Relaxed point defects in LaAlN2 (P21/c)

Each is one defect in a periodic cell, named by the atoms that it adds and removes. Nearby atoms may have rearranged, and its site needn't be the most stable one. Unless it was free, the lattice is the bulk crystal's, which may come from another functional.

N in place of one Al atom (Al15La16N33, charge +2), loosely relaxed in r2SCAN:
64
Lattice="-3.6085 7.467 -5.5123 -3.6085 -7.467 -5.5123 -11.5424 0 -0.1338" pbc="T T T"
La -15.876 0.58 -9.491
La -9.874 0.497 -9.312
N -7.073 1.375 -9.133
Al -8.714 -2.637 -8.878
Al -14.442 -2.713 -8.818
N -9.533 3.092 -8.752
N -12.571 1.422 -8.708
N -15.363 3.121 -8.694
N -15.28 -1.258 -8.055
N -7.049 -3.085 -7.988
N -9.513 -1.307 -7.865
Al -13.688 2.652 -7.876
Al -7.883 2.705 -7.913
N -12.851 -3.206 -7.802
La -12.622 -0.575 -7.359
La -6.894 -0.681 -7.207
La -10.903 3.04 -6.72
La -10.802 -4.391 -6.638
La -5.268 -4.237 -6.526
La -5.107 3.197 -6.517
Al -9.842 -1.082 -6.052
Al -4.041 -1.013 -6.104
N -7.97 2.271 -6.109
Al -15.363 6.465 -6.113
N -8.245 -5.05 -6.031
N -13.873 2.397 -6.041
Al -9.749 6.337 -6.025
N -10.651 0.656 -5.921
N -4.9 0.693 -5.891
N -10.691 -6.915 -5.817
N -14.157 -5.211 -5.772
N -4.479 -6.598 -5.658
N -13.644 6.546 -5.398
N -13.924 -0.646 -5.324
N -10.76 -2.428 -5.192
N -5.082 -2.274 -5.234
N -8.15 -0.682 -5.202
N -5.024 5.294 -5.17
N -8.087 6.818 -5.177
Al -14.769 1.074 -5.127
Al -8.972 1.054 -5.072
N -10.425 4.839 -5.139
Al -9.01 -6.414 -5.017
N -3.516 -5.959 -4.978
La -13.474 -2.995 -4.662
La -7.912 -3.194 -4.552
La -13.529 4.298 -4.622
La -7.961 4.235 -4.522
La -12.013 0.649 -3.903
La -6.176 0.571 -3.865
Al -5.103 -2.636 -3.405
Al -10.867 -2.629 -3.332
N -9.186 1.371 -3.227
N -5.956 3.109 -3.23
N -3.388 1.267 -3.141
N -11.779 3.09 -3.058
N -3.386 -3.102 -2.603
N -9.2 -3.089 -2.529
N -11.783 -1.241 -2.466
N -5.84 -1.301 -2.357
Al -10.15 2.595 -2.251
Al -4.314 2.651 -2.337
La -8.842 -0.683 -1.882
La -3.23 -0.75 -1.761

N in place of one Al atom (Al15La16N33, charge +4), loosely relaxed in r2SCAN:
64
Lattice="-3.6085 7.467 -5.5123 -3.6085 -7.467 -5.5123 -11.5424 0 -0.1338" pbc="T T T"
N -17.564 -0.132 -10.861
La -9.814 0.517 -9.308
La -15.712 0.774 -9.32
N -6.932 1.264 -9.038
Al -8.682 -2.692 -8.86
Al -14.515 -2.721 -8.794
N -9.549 3.08 -8.762
N -12.82 1.396 -8.708
N -15.374 3.207 -8.545
N -15.596 -1.369 -8.128
N -7.018 -3.174 -7.987
Al -7.869 2.648 -7.978
N -9.473 -1.343 -7.874
N -12.927 -3.156 -7.761
Al -13.692 2.714 -7.74
La -12.492 -0.584 -7.359
La -6.849 -0.733 -7.224
La -10.789 -4.425 -6.661
La -10.887 3.068 -6.683
La -5.197 -4.291 -6.453
La -5.237 3.195 -6.46
Al -4.05 -1.04 -6.15
Al -15.494 6.549 -6.202
N -7.951 2.291 -6.13
N -8.226 -5.12 -6.023
Al -9.795 -1.116 -6.046
N -4.825 0.727 -5.989
Al -9.775 6.322 -5.998
N -10.625 0.625 -5.939
N -13.694 2.402 -5.892
N -10.709 -6.939 -5.827
N -14.089 -5.239 -5.807
N -4.566 -6.631 -5.623
N -13.916 -0.679 -5.432
N -10.67 -2.506 -5.186
N -5.159 -2.2 -5.221
N -8.137 -0.689 -5.153
Al -14.742 1.056 -5.175
N -14.768 -6.364 -5.148
Al -8.941 1.056 -5.105
N -10.488 4.863 -5.109
N -4.721 5.174 -5.134
N -8.099 6.791 -5.129
Al -9.024 -6.446 -4.997
La -13.475 -3.072 -4.697
La -13.607 4.369 -4.584
La -7.936 -3.197 -4.543
La -8.03 4.184 -4.45
La -6.124 0.53 -3.942
La -12.051 0.717 -3.949
Al -5.119 -2.658 -3.416
Al -10.834 -2.602 -3.322
N -3.473 1.174 -3.187
N -9.089 1.457 -3.25
N -5.949 3.079 -3.247
N -11.79 3.052 -3.075
N -3.398 -3.124 -2.653
N -11.592 -1.128 -2.486
N -9.178 -3.049 -2.447
N -5.825 -1.311 -2.322
Al -4.296 2.598 -2.336
Al -10.15 2.597 -2.214
La -8.874 -0.543 -1.941
La -3.328 -0.736 -1.784

N in place of one Al atom (Al15La16N33, charge -2), loosely relaxed in r2SCAN:
64
Lattice="-3.6085 7.467 -5.5123 -3.6085 -7.467 -5.5123 -11.5424 0 -0.1338" pbc="T T T"
La -16.537 0.793 -9.774
La -9.111 0.698 -9.471
Al -14.531 -2.623 -8.883
Al -8.683 -2.594 -8.842
N -15.368 2.991 -8.829
N -12.475 1.454 -8.63
N -9.502 3.106 -8.603
N -7.028 1.216 -8.193
N -15.716 -1.415 -8.111
N -7.044 -3.129 -7.996
N -12.918 -3.059 -7.89
N -9.411 -1.182 -7.857
Al -13.713 2.603 -7.91
Al -7.905 2.701 -7.582
La -12.294 -0.571 -7.443
La -6.781 -0.755 -7.053
La -10.844 -4.536 -6.607
La -5.068 -4.204 -6.6
La -10.88 2.967 -6.558
La -5.042 3.184 -6.611
Al -15.399 6.414 -6.396
Al -15.525 -1.002 -6.31
N -14.041 2.513 -6.075
N -8.151 -5.158 -6.008
N -14.253 -5.027 -6.02
Al -9.715 -1.088 -6.004
Al -9.791 6.388 -5.975
N -10.66 -6.862 -5.779
N -4.901 0.655 -5.818
N -8.396 2.518 -5.812
N -10.67 0.552 -5.702
N -13.703 6.516 -5.682
N -13.835 -0.559 -5.526
N -3.775 -5.895 -5.423
N -10.563 -2.566 -5.312
Al -14.78 1.086 -5.18
N -10.62 4.945 -5.208
N -4.928 5.312 -5.157
N -4.747 -2.316 -5.066
N -8.139 6.767 -5.096
N -8.122 -0.65 -5.013
Al -8.95 -6.451 -4.914
Al -9.024 1.057 -4.86
La -13.694 -2.925 -4.653
La -13.586 4.396 -4.635
La -7.861 -3.341 -4.495
La -7.925 4.319 -4.444
La -12.167 0.612 -3.779
La -6.099 0.61 -3.784
Al -10.887 -2.766 -3.505
Al -5.051 -2.656 -3.262
N -11.709 3.055 -3.291
N -3.457 1.224 -3.196
N -5.938 3.145 -3.169
N -9.016 1.397 -3.038
N -12 -1.545 -2.685
N -9.247 -3.138 -2.615
N -3.391 -3.101 -2.379
N -5.852 -1.279 -2.309
Al -10.121 2.672 -2.327
Al -4.266 2.655 -2.311
La -8.695 -0.774 -1.974
La -3.234 -0.646 -1.582
N -0.925 0.741 -0.93

N in place of one Al atom (Al15La16N33, charge -4), loosely relaxed in r2SCAN:
64
Lattice="-3.6085 7.467 -5.5123 -3.6085 -7.467 -5.5123 -11.5424 0 -0.1338" pbc="T T T"
La -16.314 0.814 -9.614
La -9.541 0.526 -9.349
Al -14.535 -2.624 -8.904
Al -8.706 -2.741 -8.847
N -12.55 1.489 -8.692
N -9.542 3.075 -8.682
N -15.357 3.116 -8.544
N -7.215 1.037 -8.368
N -15.554 -1.29 -8.124
N -7.057 -3.19 -7.994
N -12.875 -3.014 -8.037
N -9.608 -1.471 -7.851
Al -13.682 2.654 -7.809
Al -7.93 2.587 -7.714
La -12.485 -0.535 -7.439
La -6.806 -0.829 -7.156
La -10.816 -4.44 -6.611
La -10.89 3.026 -6.604
La -5.151 3.183 -6.483
La -5.028 -4.463 -6.415
Al -15.564 -1.045 -6.283
N -8.196 -5.103 -5.999
N -14.401 -4.801 -5.978
Al -9.814 -1.154 -6.032
N -13.786 2.384 -5.974
Al -9.791 6.367 -6.022
Al -3.955 6.568 -6.039
N -12.965 -5.017 -5.946
N -10.698 0.539 -5.889
N -4.871 0.675 -5.86
N -8.353 2.479 -5.892
N -10.644 -6.901 -5.813
N -13.88 -0.639 -5.474
N -13.766 6.635 -5.483
Al -14.74 1.038 -5.163
N -10.621 4.934 -5.227
N -10.66 -2.524 -5.149
N -4.975 -2.278 -5.115
N -8.168 -0.671 -5.131
N -4.861 5.165 -5.12
N -8.14 6.768 -5.115
Al -8.984 -6.446 -4.972
Al -9.058 1.024 -4.998
La -13.567 -3.004 -4.686
La -13.601 4.386 -4.604
La -7.884 -3.276 -4.48
La -7.937 4.334 -4.483
La -6.116 0.501 -3.851
La -12.015 0.693 -3.818
Al -10.879 -2.667 -3.312
Al -5.054 -2.703 -3.307
N -5.921 2.992 -3.27
N -3.457 1.181 -3.197
N -9.391 1.307 -3.206
N -11.766 3.116 -3.215
N -9.204 -3.083 -2.491
N -11.796 -1.283 -2.516
N -3.392 -3.213 -2.445
N -5.885 -1.352 -2.339
Al -4.266 2.585 -2.311
Al -10.087 2.74 -2.257
La -8.863 -0.626 -1.846
La -3.187 -0.689 -1.688
N -1.555 0.554 -0.506

N in place of one Al atom (Al15La16N33, charge -6), loosely relaxed in r2SCAN:
64
Lattice="-3.6085 7.467 -5.5123 -3.6085 -7.467 -5.5123 -11.5424 0 -0.1338" pbc="T T T"
La -9.327 0.523 -9.601
La -16.241 0.835 -9.642
Al -8.66 -2.633 -8.881
N -9.495 3.023 -8.828
Al -14.508 -2.666 -8.719
N -12.652 1.453 -8.667
N -15.338 3.212 -8.488
N -7.007 1.132 -8.415
N -15.758 -1.452 -8.087
N -7.032 -3.191 -8.032
N -12.822 -2.913 -7.912
N -9.485 -1.304 -7.849
Al -7.875 2.62 -7.834
Al -13.68 2.688 -7.767
Al -13.556 -4.733 -7.611
La -12.395 -0.482 -7.371
La -6.79 -0.778 -7.13
La -10.812 3.057 -6.698
La -10.76 -4.526 -6.643
La -5.153 3.177 -6.481
La -5.083 -4.239 -6.407
Al -15.242 6.628 -6.201
Al -4.053 -1.167 -6.105
N -8.301 -5.091 -6.036
Al -9.797 -1.063 -6.008
N -4.884 0.712 -5.959
N -8.361 2.513 -6.023
N -4.169 -6.485 -5.905
N -12.978 -5.023 -5.877
N -13.814 2.422 -5.93
Al -9.839 6.291 -5.911
N -10.636 -6.95 -5.783
N -10.727 0.617 -5.745
N -13.93 -0.644 -5.474
N -13.532 6.541 -5.498
N -10.556 -2.544 -5.196
Al -14.791 1.025 -5.222
N -4.85 5.412 -5.157
N -5.436 -1.99 -5.067
N -8.221 -0.588 -5.08
N -10.629 4.842 -5.076
N -8.165 6.735 -5.068
Al -8.984 -6.468 -4.95
Al -9.037 1.125 -4.971
La -13.397 -3.021 -4.759
La -7.914 -3.205 -4.584
La -13.464 4.451 -4.553
La -7.979 4.245 -4.405
La -6.103 0.429 -3.901
La -12.198 0.765 -3.62
Al -5.13 -2.69 -3.364
Al -10.785 -2.633 -3.347
N -3.674 1.105 -3.286
N -5.9 3.126 -3.342
N -8.922 1.598 -3.187
N -11.634 3.042 -2.963
N -3.414 -3.154 -2.595
N -9.118 -3.111 -2.521
N -11.471 -1.151 -2.528
Al -4.271 2.592 -2.359
N -6.011 -1.483 -2.239
La -8.782 -0.567 -1.928
La -3.353 -0.767 -1.699
N -1.842 0.761 -1.031

N in place of one Al atom (Al15La16N33, charge +1, atomic moments summing to 0.7 μB), loosely relaxed in r2SCAN:
64
Lattice="-3.6085 7.467 -5.5123 -3.6085 -7.467 -5.5123 -11.5424 0 -0.1338" pbc="T T T"
La -15.929 0.582 -9.522
La -9.852 0.53 -9.307
N -7.101 1.338 -9.067
Al -8.711 -2.648 -8.879
Al -14.448 -2.721 -8.822
N -12.562 1.418 -8.702
N -15.353 3.12 -8.709
N -9.549 3.117 -8.736
N -15.309 -1.27 -8.065
N -7.053 -3.083 -7.974
N -9.518 -1.31 -7.883
Al -13.682 2.653 -7.885
Al -7.884 2.696 -7.915
N -12.855 -3.201 -7.803
La -12.613 -0.578 -7.365
La -6.889 -0.683 -7.245
La -10.908 3.043 -6.71
La -10.803 -4.403 -6.633
La -5.199 -4.284 -6.483
La -5.106 3.198 -6.532
Al -9.831 -1.078 -6.067
Al -4.045 -1.017 -6.108
N -7.992 2.3 -6.092
Al -15.362 6.489 -6.106
N -8.243 -5.056 -6.023
N -13.868 2.401 -6.048
Al -9.746 6.346 -6.021
N -10.653 0.652 -5.92
N -4.895 0.694 -5.894
N -10.688 -6.913 -5.808
N -14.195 -5.142 -5.793
N -4.536 -6.651 -5.681
N -13.635 6.533 -5.398
N -13.921 -0.644 -5.342
N -10.745 -2.429 -5.21
N -5.079 -2.271 -5.214
N -8.146 -0.67 -5.213
N -4.976 5.242 -5.176
N -8.08 6.819 -5.177
Al -14.762 1.073 -5.139
Al -8.974 1.06 -5.071
N -10.415 4.843 -5.14
Al -9.009 -6.416 -5.007
N -3.576 -5.931 -4.968
La -13.496 -3.015 -4.674
La -7.892 -3.184 -4.575
La -13.551 4.294 -4.602
La -7.97 4.231 -4.514
La -12.005 0.647 -3.887
La -6.173 0.571 -3.876
Al -10.86 -2.632 -3.352
Al -5.099 -2.626 -3.385
N -9.193 1.37 -3.227
N -5.951 3.097 -3.221
N -3.38 1.274 -3.15
N -11.776 3.079 -3.08
N -9.188 -3.091 -2.552
N -3.387 -3.093 -2.586
N -11.745 -1.241 -2.468
N -5.836 -1.283 -2.35
Al -4.297 2.655 -2.323
Al -10.155 2.591 -2.221
La -8.857 -0.681 -1.878
La -3.214 -0.726 -1.745

N in place of one Al atom (Al15La16N33, charge +3, atomic moments summing to 0.7 μB), loosely relaxed in r2SCAN:
64
Lattice="-3.6085 7.467 -5.5123 -3.6085 -7.467 -5.5123 -11.5424 0 -0.1338" pbc="T T T"
N -17.583 -0.124 -10.846
La -9.821 0.521 -9.307
La -15.69 0.768 -9.314
N -6.948 1.255 -9.041
Al -8.681 -2.693 -8.863
Al -14.511 -2.719 -8.792
N -9.538 3.072 -8.762
N -12.831 1.388 -8.714
N -15.371 3.204 -8.546
N -15.547 -1.348 -8.114
N -7.016 -3.172 -7.99
Al -7.863 2.656 -7.971
N -9.465 -1.341 -7.876
N -12.919 -3.168 -7.766
Al -13.688 2.717 -7.748
La -12.521 -0.573 -7.366
La -6.84 -0.742 -7.226
La -10.793 -4.431 -6.656
La -10.885 3.075 -6.683
La -5.201 -4.275 -6.46
La -5.227 3.195 -6.47
Al -15.508 6.547 -6.209
Al -9.796 -1.116 -6.051
Al -4.048 -1.037 -6.139
N -7.952 2.285 -6.128
N -8.218 -5.107 -6.016
N -4.83 0.728 -5.979
Al -9.784 6.32 -5.993
N -10.624 0.625 -5.947
N -13.7 2.409 -5.9
N -10.711 -6.934 -5.835
N -14.087 -5.247 -5.812
N -4.579 -6.627 -5.633
N -13.912 -0.679 -5.418
N -14.784 -6.358 -5.15
N -10.668 -2.502 -5.182
N -5.156 -2.209 -5.214
N -8.135 -0.69 -5.159
Al -14.741 1.056 -5.177
Al -8.941 1.048 -5.108
N -10.479 4.846 -5.107
N -4.722 5.171 -5.137
N -8.104 6.784 -5.128
Al -9.021 -6.444 -5.007
La -13.476 -3.06 -4.688
La -13.6 4.348 -4.589
La -7.928 -3.202 -4.545
La -8.031 4.19 -4.45
La -12.04 0.713 -3.952
La -6.12 0.53 -3.934
Al -5.118 -2.654 -3.409
Al -10.832 -2.605 -3.315
N -9.11 1.44 -3.256
N -3.485 1.178 -3.195
N -5.952 3.079 -3.237
N -11.792 3.049 -3.083
N -3.394 -3.118 -2.642
N -11.588 -1.127 -2.487
N -9.173 -3.044 -2.443
N -5.832 -1.32 -2.319
Al -4.298 2.596 -2.328
Al -10.155 2.592 -2.226
La -8.861 -0.536 -1.941
La -3.347 -0.719 -1.783

N in place of one Al atom (Al15La16N33, charge -1, atomic moments summing to 0.7 μB), loosely relaxed in r2SCAN:
64
Lattice="-3.6085 7.467 -5.5123 -3.6085 -7.467 -5.5123 -11.5424 0 -0.1338" pbc="T T T"
La -16.224 0.641 -9.583
La -9.195 0.691 -9.468
Al -14.512 -2.646 -8.876
Al -8.688 -2.59 -8.848
N -15.355 3 -8.816
N -12.494 1.441 -8.632
N -9.517 3.101 -8.614
N -7.037 1.195 -8.302
N -15.666 -1.406 -8.099
N -7.041 -3.127 -8.025
N -12.918 -3.088 -7.864
N -9.428 -1.183 -7.861
Al -13.699 2.616 -7.889
Al -7.893 2.674 -7.633
La -12.32 -0.584 -7.412
La -6.819 -0.711 -7.085
La -5.168 -4.092 -6.662
La -10.846 -4.509 -6.608
La -10.869 2.955 -6.566
La -5.046 3.194 -6.586
Al -15.373 6.421 -6.358
Al -15.525 -1.003 -6.283
N -14.037 2.501 -6.063
N -14.3 -5.098 -6.015
N -8.169 -5.123 -6.01
Al -9.728 -1.087 -6.007
Al -9.771 6.385 -5.986
N -10.666 -6.872 -5.758
N -4.904 0.656 -5.84
N -8.345 2.489 -5.843
N -10.675 0.558 -5.715
N -13.684 6.577 -5.615
N -3.862 -5.833 -5.497
N -13.839 -0.568 -5.491
N -10.575 -2.556 -5.295
Al -14.788 1.084 -5.168
N -10.584 4.941 -5.194
N -4.934 5.33 -5.157
N -4.769 -2.328 -5.086
N -8.117 6.772 -5.112
N -8.131 -0.649 -5.024
Al -8.936 -6.448 -4.925
Al -9.024 1.058 -4.876
La -13.687 -2.98 -4.664
La -13.57 4.397 -4.686
La -7.879 -3.288 -4.494
La -7.934 4.303 -4.446
La -12.161 0.603 -3.791
La -6.116 0.613 -3.807
Al -10.877 -2.75 -3.481
Al -5.054 -2.67 -3.277
N -11.742 3.07 -3.259
N -3.464 1.224 -3.182
N -5.953 3.154 -3.17
N -9.034 1.4 -3.052
N -9.235 -3.129 -2.583
N -11.969 -1.52 -2.647
N -3.383 -3.119 -2.415
N -5.846 -1.286 -2.321
Al -10.145 2.655 -2.322
Al -4.29 2.656 -2.324
La -8.72 -0.741 -1.953
La -3.237 -0.685 -1.62
N -0.894 0.766 -0.894

N in place of one Al atom (Al15La16N33, charge -3, atomic moments summing to 0.7 μB), loosely relaxed in r2SCAN:
64
Lattice="-3.6085 7.467 -5.5123 -3.6085 -7.467 -5.5123 -11.5424 0 -0.1338" pbc="T T T"
La -16.105 0.708 -9.533
La -9.521 0.558 -9.353
Al -14.516 -2.633 -8.923
Al -8.703 -2.716 -8.849
N -12.601 1.441 -8.676
N -9.553 3.078 -8.656
N -15.368 3.11 -8.559
N -7.167 1.089 -8.39
N -12.857 -3.077 -8.057
N -15.46 -1.281 -8.087
N -7.055 -3.177 -7.988
N -9.613 -1.442 -7.871
Al -13.691 2.644 -7.807
Al -7.927 2.598 -7.698
La -12.5 -0.565 -7.423
La -6.799 -0.78 -7.175
La -10.82 -4.411 -6.621
La -10.9 3.023 -6.597
La -5.11 -4.455 -6.479
La -5.137 3.163 -6.47
Al -15.478 6.58 -6.157
Al -9.813 -1.147 -6.052
Al -4.008 -1.067 -6.106
N -8.225 -5.07 -5.994
N -14.371 -4.805 -6.047
N -13.844 2.382 -5.978
Al -9.79 6.39 -6.042
N -13.055 -5.042 -5.937
N -10.707 0.537 -5.898
N -8.348 2.475 -5.878
N -10.666 -6.876 -5.803
N -4.874 0.645 -5.85
N -13.875 -0.658 -5.402
N -13.747 6.645 -5.433
N -10.654 -2.52 -5.157
N -8.161 -0.671 -5.161
N -10.622 4.963 -5.24
N -4.947 -2.34 -5.125
Al -14.751 1.028 -5.136
N -4.862 5.178 -5.124
N -8.139 6.798 -5.148
Al -8.986 -6.43 -4.968
Al -9.067 1.013 -5.01
La -13.594 -3.028 -4.584
La -13.611 4.367 -4.622
La -7.878 -3.238 -4.487
La -7.914 4.363 -4.518
La -6.147 0.528 -3.847
La -12.016 0.648 -3.824
Al -10.868 -2.679 -3.32
Al -5.07 -2.699 -3.301
N -5.94 3.024 -3.26
N -9.412 1.245 -3.215
N -3.477 1.205 -3.177
N -11.777 3.125 -3.231
N -9.202 -3.106 -2.492
N -11.759 -1.294 -2.499
N -3.409 -3.189 -2.415
N -5.908 -1.331 -2.362
Al -10.102 2.7 -2.36
Al -4.297 2.607 -2.309
La -8.889 -0.661 -1.838
La -3.181 -0.665 -1.69
N -1.51 0.597 -0.527

N in place of one Al atom (Al15La16N33, charge -5, atomic moments summing to 0.5 μB), relaxed in r2SCAN:
64
Lattice="-3.6085 7.467 -5.5123 -3.6085 -7.467 -5.5123 -11.5424 0 -0.1338" pbc="T T T"
La -9.354 0.518 -9.6
La -16.263 0.84 -9.642
Al -8.668 -2.643 -8.868
Al -14.488 -2.661 -8.757
N -9.495 3.03 -8.82
N -12.631 1.454 -8.661
N -15.337 3.2 -8.512
N -7.045 1.109 -8.425
N -15.697 -1.44 -8.079
N -7.029 -3.191 -8.009
N -12.816 -2.926 -7.934
N -9.481 -1.308 -7.841
Al -7.88 2.605 -7.821
Al -13.674 2.686 -7.777
La -12.397 -0.495 -7.38
La -6.81 -0.769 -7.143
La -10.819 3.031 -6.69
La -10.776 -4.522 -6.639
La -5.143 3.215 -6.492
La -5.01 -4.245 -6.363
Al -15.251 6.604 -6.192
Al -4.062 -1.075 -6.125
N -8.324 -5.084 -6.031
Al -9.797 -1.074 -6.003
N -4.887 0.73 -5.967
N -8.358 2.502 -6.011
N -4.193 -6.512 -5.911
N -13.051 -4.99 -5.88
N -13.83 2.445 -5.938
Al -9.838 6.301 -5.922
N -10.659 -6.947 -5.771
N -10.715 0.608 -5.736
N -13.929 -0.621 -5.474
N -13.547 6.525 -5.482
N -10.6 -2.534 -5.195
Al -14.794 1.054 -5.213
N -5.307 -2.04 -5.071
N -8.193 -0.61 -5.092
N -10.625 4.838 -5.107
N -4.863 5.404 -5.143
N -8.169 6.743 -5.081
Al -9.026 1.108 -4.966
Al -8.997 -6.465 -4.947
La -13.408 -3.006 -4.744
La -7.893 -3.219 -4.582
La -13.466 4.428 -4.551
La -7.957 4.252 -4.42
La -6.111 0.472 -3.897
La -12.187 0.754 -3.62
Al -5.127 -2.685 -3.341
Al -10.783 -2.639 -3.346
N -3.689 1.124 -3.286
N -5.91 3.121 -3.33
N -8.902 1.557 -3.177
N -11.613 3.047 -2.965
N -3.406 -3.171 -2.577
N -9.118 -3.11 -2.54
N -11.521 -1.186 -2.521
N -5.996 -1.447 -2.254
Al -4.28 2.601 -2.345
Al -9.921 2.724 -2.137
La -8.771 -0.6 -1.911
La -3.358 -0.761 -1.712
N -1.872 0.798 -1.039

La in place of one N atom (Al16La17N31, charge +2), loosely relaxed in r2SCAN:
64
Lattice="-3.6085 7.467 -5.5123 -3.6085 -7.467 -5.5123 -11.5424 0 -0.1338" pbc="T T T"
La -15.258 0.242 -10.025
La -9.809 0.526 -9.41
N -12.844 1.338 -8.983
Al -14.516 -2.573 -8.805
Al -8.769 -2.601 -8.838
N -15.426 3.119 -8.659
N -9.497 2.887 -8.617
N -7.049 -3.043 -8.176
N -12.848 -3.026 -7.989
N -15.379 -1.151 -7.921
Al -13.711 2.618 -7.945
N -9.505 -1.296 -7.797
La -16.459 1.238 -7.753
Al -7.872 2.559 -7.584
La -12.658 -0.438 -7.266
La -6.947 -0.891 -7.212
La -10.899 -4.238 -6.646
La -10.82 3.167 -6.638
La -5.265 -4.46 -6.548
La -5.215 3.703 -6.335
Al -9.696 6.384 -6.336
N -14.003 2.24 -6.147
N -13.516 -5.133 -5.988
N -7.99 -4.884 -6.036
Al -9.869 -1.028 -6.017
Al -4.027 6.524 -6.015
Al -3.998 -1.19 -5.904
N -10.773 0.661 -5.912
N -4.699 -6.678 -5.82
N -8.461 2.638 -5.803
N -4.937 0.41 -5.484
N -13.863 6.694 -5.451
N -8.059 6.864 -5.475
Al -8.846 -6.338 -5.304
N -13.889 -0.685 -5.209
N -8.199 -0.579 -5.16
Al -14.533 -6.418 -5.124
N -4.724 -2.665 -5.147
N -10.702 -2.401 -5.127
N -10.743 5.34 -5.148
N -5.232 5.504 -5.053
Al -9.133 1.122 -5.022
Al -3.24 1.009 -4.882
La -13.524 4.234 -4.704
La -13.606 -3.141 -4.633
La -7.949 4.52 -4.497
La -7.937 -3.109 -4.437
La -11.993 0.664 -3.827
La -6.418 0.62 -3.711
Al -5.066 -2.87 -3.349
Al -10.964 -2.674 -3.319
N -5.954 3.151 -3.255
N -9.465 1.235 -3.224
N -11.759 3.198 -3.167
N -3.192 1.426 -3.1
N -6.169 -1.602 -2.582
N -9.293 -3.117 -2.473
N -3.43 -3.166 -2.393
N -12.014 -1.447 -2.415
Al -4.284 2.72 -2.381
Al -10.087 2.698 -2.3
La -8.975 -0.689 -1.953
La -3.078 -0.668 -1.905
N -6.776 0.71 -0.899

La in place of one N atom (Al16La17N31, charge -2), loosely relaxed in r2SCAN:
64
Lattice="-3.6085 7.467 -5.5123 -3.6085 -7.467 -5.5123 -11.5424 0 -0.1338" pbc="T T T"
La -15.448 0.218 -9.672
La -9.555 0.71 -9.397
Al -14.476 -2.688 -8.939
Al -8.704 -2.598 -8.725
N -12.613 1.251 -8.732
N -9.745 3.119 -8.485
La -5.793 1.902 -8.286
N -12.799 -3.109 -8.163
N -15.549 -1.534 -7.971
Al -13.646 2.56 -7.959
N -7.034 -3.092 -7.935
N -9.527 -1.198 -7.877
N -7.182 4.254 -7.666
La -12.411 -0.649 -7.34
Al -8.252 2.619 -7.306
La -6.868 -0.719 -7.167
La -11.074 -4.398 -6.499
La -5.033 -4.27 -6.524
La -11.118 3.069 -6.449
La -4.744 3.548 -6.403
Al -15.508 6.424 -6.364
Al -9.747 -1.031 -6.055
N -13.837 2.453 -6.067
Al -9.738 6.413 -6.131
N -10.438 -6.741 -6.036
N -13.794 -4.856 -6.041
Al -4.022 -1.095 -6.046
N -7.753 -5.174 -5.926
N -4.891 0.596 -5.879
N -10.803 0.528 -5.778
N -13.786 6.742 -5.736
N -8.876 2.725 -5.58
Al -14.593 -6.435 -5.446
N -13.879 -0.623 -5.383
N -10.503 -2.484 -5.279
N -8.092 6.758 -5.262
Al -14.759 1.079 -5.218
N -10.944 5.332 -5.209
Al -8.823 -6.422 -5.061
N -8.129 -0.513 -5.143
N -4.779 -2.429 -4.985
N -4.874 5.389 -4.983
Al -9.201 1.079 -4.884
La -7.725 4.406 -4.568
La -13.617 4.457 -4.58
La -7.807 -3.22 -4.519
La -13.768 -2.963 -4.444
La -12.1 0.579 -3.758
La -6.125 0.692 -3.845
N -11.535 -4.526 -3.49
Al -10.856 -2.786 -3.507
N -3.51 1.294 -3.252
N -11.748 3.085 -3.301
Al -5.12 -2.752 -3.173
N -9.49 1.12 -3.081
N -5.948 3.161 -3.059
N -9.212 -3.155 -2.608
N -12.089 -1.692 -2.597
N -5.994 -1.3 -2.442
Al -10.102 2.677 -2.381
Al -4.26 2.665 -2.247
La -8.706 -0.805 -2.034
La -3.197 -0.566 -1.728
N -1.105 0.685 -0.764

La in place of one N atom (Al16La17N31, charge -1, atomic moments summing to 0.5 μB), loosely relaxed in r2SCAN:
64
Lattice="-3.6085 7.467 -5.5123 -3.6085 -7.467 -5.5123 -11.5424 0 -0.1338" pbc="T T T"
La -15.303 0.182 -9.779
La -9.598 0.592 -9.465
Al -14.504 -2.681 -8.906
N -12.8 1.302 -8.843
Al -8.759 -2.581 -8.709
N -15.338 3.085 -8.71
N -9.654 3.035 -8.541
La -5.617 1.719 -8.164
N -12.836 -3.078 -8.062
N -15.595 -1.456 -8.04
N -7.081 -3.046 -7.917
Al -13.714 2.597 -7.891
N -9.625 -1.241 -7.815
N -7.028 4.132 -7.798
La -12.446 -0.551 -7.355
Al -8.143 2.584 -7.35
La -6.93 -0.684 -7.21
La -10.994 -4.359 -6.6
La -5.115 -4.29 -6.539
La -11.053 3.079 -6.456
Al -15.526 6.437 -6.356
La -4.837 3.571 -6.167
Al -9.668 6.392 -6.196
Al -4.035 -1.1 -6.092
N -7.807 -5.1 -5.952
Al -9.817 -1.068 -5.987
N -13.772 2.395 -6.018
N -13.735 -4.929 -5.937
N -4.907 0.582 -5.852
N -10.794 0.553 -5.78
N -13.786 6.73 -5.763
N -8.814 2.702 -5.642
Al -14.56 -6.493 -5.365
N -13.892 -0.622 -5.438
N -8.049 6.795 -5.283
N -10.628 -2.504 -5.195
Al -14.761 1.056 -5.21
N -10.82 5.3 -5.206
Al -8.83 -6.402 -5.146
N -8.168 -0.565 -5.117
N -4.677 -2.501 -5.049
Al -9.181 1.084 -4.892
N -4.998 5.509 -4.943
La -13.671 -2.92 -4.573
La -13.669 4.46 -4.64
La -7.836 -3.219 -4.5
La -7.825 4.419 -4.523
La -6.144 0.635 -3.829
La -12.097 0.664 -3.794
Al -10.908 -2.713 -3.382
Al -5.027 -2.843 -3.258
N -3.485 1.29 -3.24
N -11.744 3.101 -3.232
N -9.43 1.193 -3.083
N -5.944 3.153 -3.141
N -9.232 -3.144 -2.575
N -12.153 -1.544 -2.611
N -5.853 -1.392 -2.48
Al -10.111 2.682 -2.291
Al -4.265 2.676 -2.285
La -8.715 -0.748 -2.036
La -3.17 -0.65 -1.807
N -6.779 0.71 -0.701
N -1.102 0.727 -0.647
